Relaxed structures from a DFT study of N on B's site in BN (F-43m)

They can include metastable forms, forms that only their symmetry keeps from distorting, and reference structures, such as a clean host or a free molecule. Many lattices were held, and may come from another functional. Learned potentials proposed many of the starting structures, and made any amorphous part.

A supercell with the defect (107 B and 109 N atoms, charge +2), relaxed in r2SCAN:
216
Lattice="0 10.8294 0 -10.8294 0 0 0 0 10.8294" pbc="T T T"
B -7.209 0 0
B -3.621 0 0
N 0 0 0
B -5.415 1.807 0
B -1.825 1.825 0.042
B -3.612 3.612 0.006
B 0 3.621 0
B -9.023 5.415 0
B -5.415 5.415 0
B -1.807 5.415 0
B -7.217 7.217 0.006
B 0 7.209 0
B -9.004 9.004 0.043
B -5.415 9.023 0
N -9.955 0.875 0.875
N -6.319 0.901 0.901
N -2.708 0.906 0.906
N -8.137 2.693 0.898
N -4.513 2.707 0.903
N -0.906 2.708 0.906
N -9.929 4.51 0.901
N -6.321 4.509 0.902
N -2.707 4.513 0.903
N -8.123 6.316 0.903
N -4.509 6.32 0.902
N -0.901 6.319 0.901
N -9.923 8.121 0.906
N -6.317 8.122 0.903
N -2.694 8.136 0.898
N -8.122 9.923 0.906
N -4.51 9.929 0.901
N -0.876 9.954 0.876
B -5.415 0 1.807
B -1.825 0.042 1.825
B -7.219 1.802 1.802
B -3.623 1.816 1.815
B -0.043 1.825 1.825
B -9.028 3.61 1.802
B -5.417 3.611 1.806
B -1.815 3.623 1.815
B -7.218 5.412 1.806
B -3.611 5.417 1.806
B 0 5.415 1.807
B -9.014 7.207 1.815
B -5.412 7.218 1.806
B -1.802 7.219 1.802
B -10.787 9.004 1.825
B -7.207 9.014 1.815
B -3.611 9.028 1.802
B -9.004 10.787 1.825
N -8.137 0.898 2.693
N -4.513 0.903 2.707
N -0.906 0.906 2.708
N -9.932 2.693 2.693
N -6.323 2.704 2.704
N -2.71 2.71 2.71
N -8.126 4.507 2.704
N -4.513 4.513 2.707
N -0.903 4.513 2.707
N -9.926 6.316 2.707
N -6.316 6.316 2.707
N -2.704 6.322 2.704
N -8.119 8.119 2.71
N -4.507 8.125 2.704
N -0.898 8.136 2.694
N -9.923 9.923 2.708
N -6.317 9.926 2.707
N -2.693 9.931 2.693
B -3.612 0.006 3.612
B 0 0 3.621
B -9.028 1.802 3.61
B -5.417 1.806 3.611
B -1.815 1.816 3.623
B -7.22 3.609 3.609
B -3.614 3.614 3.614
B -0.006 3.612 3.612
B -9.023 5.412 3.611
B -5.415 5.415 3.611
B -1.806 5.417 3.611
B -10.823 7.217 3.612
B -7.215 7.215 3.614
B -3.609 7.22 3.609
B -9.014 9.014 3.623
B -5.412 9.023 3.611
B -1.802 9.028 3.611
B -7.217 10.823 3.612
N -9.929 0.901 4.51
N -6.321 0.901 4.509
N -2.707 0.903 4.513
N -8.126 2.704 4.507
N -4.513 2.707 4.513
N -0.903 2.707 4.513
N -9.928 4.509 4.509
N -6.318 4.511 4.511
N -2.707 4.513 4.513
N -8.123 6.316 4.513
N -4.511 6.318 4.511
N -0.902 6.32 4.509
N -9.926 8.122 4.513
N -6.316 8.122 4.513
N -2.704 8.125 4.507
N -8.123 9.926 4.513
N -4.509 9.928 4.509
N -0.901 9.928 4.51
B -9.023 0 5.415
B -5.415 0 5.415
B -1.807 0 5.415
B -7.218 1.806 5.412
B -3.611 1.806 5.417
B 0 1.807 5.415
B -9.023 3.612 5.412
B -5.415 3.611 5.415
B -1.806 3.611 5.417
B -7.218 5.415 5.415
B -3.611 5.415 5.415
B 0 5.415 5.415
B -9.023 7.218 5.417
B -5.415 7.219 5.415
B -1.806 7.218 5.412
B -7.218 9.023 5.417
B -3.611 9.023 5.412
B 0 9.023 5.415
N -8.123 0.903 6.317
N -4.509 0.901 6.321
N -0.901 0.901 6.319
N -9.926 2.707 6.316
N -6.316 2.707 6.316
N -2.704 2.704 6.323
N -8.123 4.513 6.316
N -4.511 4.511 6.318
N -0.902 4.509 6.321
N -9.928 6.32 6.321
N -6.318 6.318 6.318
N -2.707 6.316 6.316
N -8.126 8.126 6.323
N -4.513 8.122 6.316
N -0.903 8.122 6.317
N -9.929 9.929 6.319
N -6.321 9.928 6.321
N -2.707 9.926 6.317
B -7.217 0.006 7.217
B 0 0 7.209
B -9.014 1.816 7.206
B -5.412 1.806 7.218
B -1.802 1.802 7.219
B -10.823 3.612 7.217
B -7.215 3.615 7.215
B -3.609 3.609 7.22
B -9.023 5.418 7.218
B -5.415 5.415 7.218
B -1.806 5.412 7.218
B -7.22 7.22 7.22
B -3.614 7.215 7.215
B -0.006 7.217 7.217
B -9.028 9.028 7.219
B -5.417 9.023 7.218
B -1.815 9.014 7.207
B -3.612 10.823 7.217
N -9.923 0.906 8.121
N -6.317 0.903 8.123
N -2.693 0.898 8.136
N -8.119 2.71 8.119
N -4.507 2.704 8.126
N -0.898 2.693 8.136
N -9.926 4.513 8.123
N -6.316 4.513 8.123
N -2.704 4.507 8.126
N -8.126 6.322 8.126
N -4.513 6.316 8.123
N -0.903 6.316 8.123
N -9.932 8.136 8.136
N -6.323 8.126 8.126
N -2.711 8.119 8.119
N -8.137 9.931 8.136
N -4.513 9.926 8.123
N -0.906 9.923 8.122
B -9.004 0.043 9.004
B -5.415 0 9.023
B -10.787 1.825 9.004
B -7.207 1.816 9.014
B -3.61 1.802 9.028
B -9.014 3.623 9.014
B -5.412 3.612 9.023
B -1.802 3.611 9.028
B -7.218 5.418 9.023
B -3.611 5.412 9.023
B 0 5.415 9.023
B -9.028 7.219 9.028
B -5.417 7.218 9.023
B -1.815 7.207 9.014
B -7.219 9.028 9.028
B -3.623 9.014 9.014
B -0.043 9.004 9.004
B -1.825 10.787 9.004
N -8.122 0.906 9.923
N -4.51 0.901 9.929
N -9.923 2.708 9.923
N -6.317 2.707 9.926
N -2.693 2.693 9.932
N -8.123 4.513 9.926
N -4.509 4.509 9.928
N -0.901 4.51 9.929
N -9.929 6.319 9.929
N -6.321 6.32 9.928
N -2.707 6.316 9.926
N -8.137 8.136 9.932
N -4.513 8.122 9.926
N -0.906 8.121 9.923
N -6.319 9.929 9.929
N -2.708 9.923 9.923
N -0.875 0.875 9.955
N -9.955 9.955 9.955
B -9.004 1.825 10.787
B -7.217 3.612 10.823
B -3.612 7.217 10.823
B -1.825 9.004 10.787
